Relaxed structures from a DFT study of the reaction AsH3(g) → AsH2* + H* (dissociative adsorption) at the two atoms of one dimer (bare Ge and bare Ge) on clean Ge(001)-2×1, strained by −3.0% in its plane

They can include metastable forms and reference structures, such as a clean host or a free molecule. Learned potentials proposed many of the starting structures, and made any amorphous part.

A slab (Ge112H32), relaxed in r2SCAN+rVV10 with the first 64 atoms held:
144
Lattice="15.5209 0 0 0 15.5209 0 0 0 22.5" pbc="T T F"
H 1.94 0.792 6
H 5.82 0.792 6
H 9.701 0.792 6
H 13.581 0.792 6
H 1.94 3.088 6
H 5.82 3.088 6
H 9.701 3.088 6
H 13.581 3.088 6
H 1.94 4.672 6
H 5.82 4.672 6
H 9.701 4.672 6
H 13.581 4.672 6
H 1.94 6.968 6
H 5.82 6.968 6
H 9.701 6.968 6
H 13.581 6.968 6
H 1.94 8.552 6
H 5.82 8.552 6
H 9.701 8.552 6
H 13.581 8.552 6
H 1.94 10.849 6
H 5.82 10.849 6
H 9.701 10.849 6
H 13.581 10.849 6
H 1.94 12.433 6
H 5.82 12.433 6
H 9.701 12.433 6
H 13.581 12.433 6
H 1.94 14.729 6
H 5.82 14.729 6
H 9.701 14.729 6
H 13.581 14.729 6
Ge 1.94 1.94 7.026
Ge 5.82 1.94 7.026
Ge 9.701 1.94 7.026
Ge 13.581 1.94 7.026
Ge 1.94 5.82 7.026
Ge 5.82 5.82 7.026
Ge 9.701 5.82 7.026
Ge 13.581 5.82 7.026
Ge 1.94 9.701 7.026
Ge 5.82 9.701 7.026
Ge 9.701 9.701 7.026
Ge 13.581 9.701 7.026
Ge 1.94 13.581 7.026
Ge 5.82 13.581 7.026
Ge 9.701 13.581 7.026
Ge 13.581 13.581 7.026
Ge 0 1.94 8.47
Ge 3.88 1.94 8.47
Ge 7.76 1.94 8.47
Ge 11.641 1.94 8.47
Ge 0 5.82 8.47
Ge 3.88 5.82 8.47
Ge 7.76 5.82 8.47
Ge 11.641 5.82 8.47
Ge 0 9.701 8.47
Ge 3.88 9.701 8.47
Ge 7.76 9.701 8.47
Ge 11.641 9.701 8.47
Ge 0 13.581 8.47
Ge 3.88 13.581 8.47
Ge 7.76 13.581 8.47
Ge 11.641 13.581 8.47
Ge 3.938 0 9.915
Ge 7.747 0 9.906
Ge 11.698 0 9.915
Ge 15.507 0 9.906
Ge 3.894 3.88 9.906
Ge 7.703 3.88 9.915
Ge 11.654 3.88 9.906
Ge 15.463 3.881 9.915
Ge 3.938 7.76 9.915
Ge 7.746 7.761 9.906
Ge 11.699 7.76 9.915
Ge 15.507 7.761 9.906
Ge 3.894 11.64 9.906
Ge 7.703 11.641 9.915
Ge 11.655 11.64 9.906
Ge 15.463 11.641 9.915
Ge 1.961 0.001 11.274
Ge 9.721 -0.001 11.274
Ge 1.92 3.88 11.273
Ge 9.68 3.877 11.274
Ge 1.961 7.762 11.274
Ge 9.721 7.76 11.273
Ge 1.92 11.641 11.274
Ge 9.68 11.638 11.273
Ge 5.852 0 11.435
Ge 13.613 0 11.434
Ge 5.789 3.881 11.435
Ge 13.549 3.881 11.435
Ge 5.852 7.761 11.435
Ge 13.613 7.761 11.435
Ge 5.789 11.642 11.435
Ge 13.549 11.641 11.435
Ge 1.94 1.941 12.698
Ge 9.7 1.938 12.701
Ge 1.94 5.821 12.696
Ge 9.701 5.819 12.695
Ge 1.94 9.701 12.699
Ge 9.7 9.699 12.699
Ge 1.941 13.582 12.697
Ge 9.701 13.578 12.695
Ge 5.82 1.941 12.919
Ge 13.581 1.94 12.919
Ge 5.821 5.821 12.92
Ge 13.581 5.821 12.92
Ge 5.82 9.701 12.919
Ge 13.581 9.701 12.919
Ge 5.821 13.582 12.92
Ge 13.581 13.581 12.92
Ge 3.812 1.804 14.304
Ge 11.573 1.805 14.305
Ge 0.068 2.075 14.303
Ge 7.827 2.08 14.306
Ge 0.069 5.68 14.303
Ge 7.831 5.683 14.301
Ge 3.811 5.96 14.302
Ge 11.572 5.962 14.302
Ge 3.813 9.565 14.304
Ge 11.573 9.566 14.304
Ge 0.067 9.837 14.303
Ge 7.827 9.84 14.304
Ge 0.07 13.44 14.304
Ge 7.832 13.444 14.301
Ge 3.811 13.721 14.303
Ge 11.572 13.722 14.302
Ge 8.74 0.002 15.119
Ge 2.902 3.882 15.121
Ge 10.663 3.884 15.12
Ge 0.979 7.759 15.119
Ge 8.739 7.762 15.12
Ge 2.903 11.643 15.121
Ge 10.663 11.644 15.121
Ge 0.979 15.518 15.121
Ge 3.347 0.002 15.974
Ge 11.107 0.002 15.974
Ge 0.534 3.878 15.974
Ge 8.295 3.883 15.974
Ge 3.346 7.762 15.973
Ge 11.107 7.763 15.974
Ge 0.535 11.639 15.974
Ge 8.295 11.643 15.974

A slab (AsGe112H35), relaxed in r2SCAN+rVV10 with the first 64 atoms held:
148
Lattice="15.5209 0 0 0 15.5209 0 0 0 25" pbc="T T F"
H 1.94 0.792 6
H 5.82 0.792 6
H 9.701 0.792 6
H 13.581 0.792 6
H 1.94 3.088 6
H 5.82 3.088 6
H 9.701 3.088 6
H 13.581 3.088 6
H 1.94 4.672 6
H 5.82 4.672 6
H 9.701 4.672 6
H 13.581 4.672 6
H 1.94 6.968 6
H 5.82 6.968 6
H 9.701 6.968 6
H 13.581 6.968 6
H 1.94 8.552 6
H 5.82 8.552 6
H 9.701 8.552 6
H 13.581 8.552 6
H 1.94 10.849 6
H 5.82 10.849 6
H 9.701 10.849 6
H 13.581 10.849 6
H 1.94 12.433 6
H 5.82 12.433 6
H 9.701 12.433 6
H 13.581 12.433 6
H 1.94 14.729 6
H 5.82 14.729 6
H 9.701 14.729 6
H 13.581 14.729 6
Ge 1.94 1.94 7.026
Ge 5.82 1.94 7.026
Ge 9.701 1.94 7.026
Ge 13.581 1.94 7.026
Ge 1.94 5.82 7.026
Ge 5.82 5.82 7.026
Ge 9.701 5.82 7.026
Ge 13.581 5.82 7.026
Ge 1.94 9.701 7.026
Ge 5.82 9.701 7.026
Ge 9.701 9.701 7.026
Ge 13.581 9.701 7.026
Ge 1.94 13.581 7.026
Ge 5.82 13.581 7.026
Ge 9.701 13.581 7.026
Ge 13.581 13.581 7.026
Ge 0 1.94 8.47
Ge 3.88 1.94 8.47
Ge 7.76 1.94 8.47
Ge 11.641 1.94 8.47
Ge 0 5.82 8.47
Ge 3.88 5.82 8.47
Ge 7.76 5.82 8.47
Ge 11.641 5.82 8.47
Ge 0 9.701 8.47
Ge 3.88 9.701 8.47
Ge 7.76 9.701 8.47
Ge 11.641 9.701 8.47
Ge 0 13.581 8.47
Ge 3.88 13.581 8.47
Ge 7.76 13.581 8.47
Ge 11.641 13.581 8.47
Ge 3.939 0 9.915
Ge 11.693 0 9.917
Ge 15.505 0 9.907
Ge 3.897 3.88 9.906
Ge 7.706 3.88 9.912
Ge 11.655 3.88 9.905
Ge 15.463 3.881 9.914
Ge 3.939 7.76 9.915
Ge 7.744 7.764 9.901
Ge 11.694 7.76 9.917
Ge 15.505 7.761 9.907
Ge 3.896 11.64 9.907
Ge 7.706 11.641 9.915
Ge 11.654 11.64 9.907
Ge 15.462 11.641 9.915
Ge 7.744 15.518 9.901
Ge 1.961 0.001 11.272
Ge 9.71 0.001 11.272
Ge 1.921 3.879 11.272
Ge 9.681 3.879 11.271
Ge 1.962 7.76 11.273
Ge 9.711 7.761 11.273
Ge 1.92 11.639 11.273
Ge 9.682 11.64 11.279
Ge 5.856 0.001 11.434
Ge 13.61 0.001 11.436
Ge 5.794 3.88 11.433
Ge 13.551 3.88 11.433
Ge 5.856 7.759 11.434
Ge 13.61 7.759 11.436
Ge 5.792 11.641 11.436
Ge 13.548 11.641 11.436
Ge 1.948 1.941 12.7
Ge 9.705 1.935 12.686
Ge 1.949 5.818 12.697
Ge 9.705 5.825 12.682
Ge 1.945 9.7 12.699
Ge 9.702 9.699 12.702
Ge 1.945 13.581 12.695
Ge 9.702 13.583 12.698
Ge 5.843 1.942 12.918
Ge 13.579 1.941 12.92
Ge 5.843 5.819 12.919
Ge 13.579 5.819 12.921
Ge 5.83 9.7 12.917
Ge 13.58 9.7 12.921
Ge 5.83 13.582 12.919
Ge 13.58 13.581 12.922
Ge 3.83 1.796 14.297
Ge 11.547 1.809 14.265
Ge 0.07 2.072 14.3
Ge 7.85 2.098 14.307
Ge 0.072 5.687 14.298
Ge 7.852 5.662 14.304
Ge 3.829 5.968 14.296
Ge 11.546 5.954 14.263
Ge 3.822 9.565 14.301
Ge 11.575 9.564 14.31
Ge 0.07 9.838 14.302
Ge 7.833 9.837 14.311
Ge 0.072 13.441 14.3
Ge 7.836 13.444 14.309
Ge 3.819 13.721 14.299
Ge 11.573 13.72 14.308
Ge 8.742 0.008 15.114
Ge 2.94 3.882 15.117
Ge 0.985 7.763 15.12
Ge 8.742 7.753 15.114
Ge 2.911 11.643 15.118
Ge 10.659 11.642 15.128
Ge 0.984 15.517 15.12
Ge 10.774 3.882 15.296
Ge 0.57 3.88 15.948
Ge 3.354 0 15.971
Ge 11.11 0.018 15.953
Ge 8.303 3.881 16.007
Ge 11.109 7.744 15.953
Ge 3.355 7.763 15.971
Ge 0.543 11.64 15.97
Ge 8.291 11.642 15.978
H 13.618 3.891 17.26
As 12.115 3.883 17.433
H 11.96 2.727 18.377
H 11.948 5.024 18.393

A slab (AsGe112H35), relaxed in r2SCAN+rVV10 with the first 64 atoms held:
148
Lattice="15.5209 0 0 0 15.5209 0 0 0 25" pbc="T T F"
H 1.94 0.792 6
H 5.82 0.792 6
H 9.701 0.792 6
H 13.581 0.792 6
H 1.94 3.088 6
H 5.82 3.088 6
H 9.701 3.088 6
H 13.581 3.088 6
H 1.94 4.672 6
H 5.82 4.672 6
H 9.701 4.672 6
H 13.581 4.672 6
H 1.94 6.968 6
H 5.82 6.968 6
H 9.701 6.968 6
H 13.581 6.968 6
H 1.94 8.552 6
H 5.82 8.552 6
H 9.701 8.552 6
H 13.581 8.552 6
H 1.94 10.849 6
H 5.82 10.849 6
H 9.701 10.849 6
H 13.581 10.849 6
H 1.94 12.433 6
H 5.82 12.433 6
H 9.701 12.433 6
H 13.581 12.433 6
H 1.94 14.729 6
H 5.82 14.729 6
H 9.701 14.729 6
H 13.581 14.729 6
Ge 1.94 1.94 7.026
Ge 5.82 1.94 7.026
Ge 9.701 1.94 7.026
Ge 13.581 1.94 7.026
Ge 1.94 5.82 7.026
Ge 5.82 5.82 7.026
Ge 9.701 5.82 7.026
Ge 13.581 5.82 7.026
Ge 1.94 9.701 7.026
Ge 5.82 9.701 7.026
Ge 9.701 9.701 7.026
Ge 13.581 9.701 7.026
Ge 1.94 13.581 7.026
Ge 5.82 13.581 7.026
Ge 9.701 13.581 7.026
Ge 13.581 13.581 7.026
Ge 0 1.94 8.47
Ge 3.88 1.94 8.47
Ge 7.76 1.94 8.47
Ge 11.641 1.94 8.47
Ge 0 5.82 8.47
Ge 3.88 5.82 8.47
Ge 7.76 5.82 8.47
Ge 11.641 5.82 8.47
Ge 0 9.701 8.47
Ge 3.88 9.701 8.47
Ge 7.76 9.701 8.47
Ge 11.641 9.701 8.47
Ge 0 13.581 8.47
Ge 3.88 13.581 8.47
Ge 7.76 13.581 8.47
Ge 11.641 13.581 8.47
Ge 3.936 0 9.915
Ge 7.743 0 9.907
Ge 11.692 0 9.916
Ge 15.501 0 9.91
Ge 3.905 3.882 9.911
Ge 7.702 3.879 9.915
Ge 11.648 3.879 9.906
Ge 15.47 3.879 9.911
Ge 3.948 7.76 9.916
Ge 7.74 7.761 9.908
Ge 11.686 7.76 9.903
Ge 15.517 7.761 9.906
Ge 3.905 11.638 9.91
Ge 7.702 11.642 9.914
Ge 11.649 11.642 9.905
Ge 15.469 11.642 9.911
Ge 1.957 0.002 11.274
Ge 9.716 0.001 11.278
Ge 1.924 3.88 11.271
Ge 9.677 3.881 11.278
Ge 1.969 7.762 11.277
Ge 9.723 7.761 11.267
Ge 1.924 11.642 11.271
Ge 9.677 11.638 11.276
Ge 5.848 0 11.438
Ge 13.603 0 11.442
Ge 5.797 3.896 11.449
Ge 13.551 3.869 11.422
Ge 13.603 7.761 11.409
Ge 5.797 11.625 11.449
Ge 13.55 11.653 11.422
Ge 5.85 7.76 11.451
Ge 1.935 1.942 12.7
Ge 9.686 1.94 12.703
Ge 1.948 5.818 12.699
Ge 9.629 5.822 12.681
Ge 1.948 9.705 12.701
Ge 9.628 9.699 12.682
Ge 1.935 13.58 12.696
Ge 9.686 13.58 12.699
Ge 5.816 1.944 12.918
Ge 13.569 1.944 12.926
Ge 13.609 5.822 12.885
Ge 13.608 9.7 12.885
Ge 5.816 13.577 12.919
Ge 13.569 13.578 12.928
Ge 5.866 5.825 12.954
Ge 5.865 9.696 12.952
Ge 11.567 5.813 14.219
Ge 11.566 9.712 14.219
Ge 3.808 1.804 14.305
Ge 11.557 1.797 14.31
Ge 0.061 2.075 14.303
Ge 7.815 2.082 14.316
Ge 0.071 5.678 14.305
Ge 3.827 5.958 14.3
Ge 3.829 9.562 14.3
Ge 0.07 9.837 14.306
Ge 0.063 13.44 14.302
Ge 7.818 13.437 14.312
Ge 3.806 13.717 14.302
Ge 11.555 13.728 14.308
Ge 7.871 5.861 14.36
Ge 7.869 9.657 14.361
Ge 8.723 -0.001 15.126
Ge 2.906 3.887 15.124
Ge 0.986 7.758 15.117
Ge 2.906 11.633 15.123
Ge 0.973 15.518 15.121
Ge 10.567 3.831 15.152
Ge 10.564 11.695 15.152
Ge 10.604 7.763 15.328
Ge 8.212 3.938 15.943
Ge 8.211 11.582 15.942
Ge 3.34 -0.001 15.972
Ge 11.096 0.001 15.978
Ge 0.531 3.875 15.973
Ge 3.348 7.76 15.965
Ge 8.149 7.759 15.976
Ge 0.531 11.642 15.972
H 13.623 7.763 17.081
As 12.146 7.759 17.372
H 12.096 6.608 18.339
H 12.092 8.9 18.351
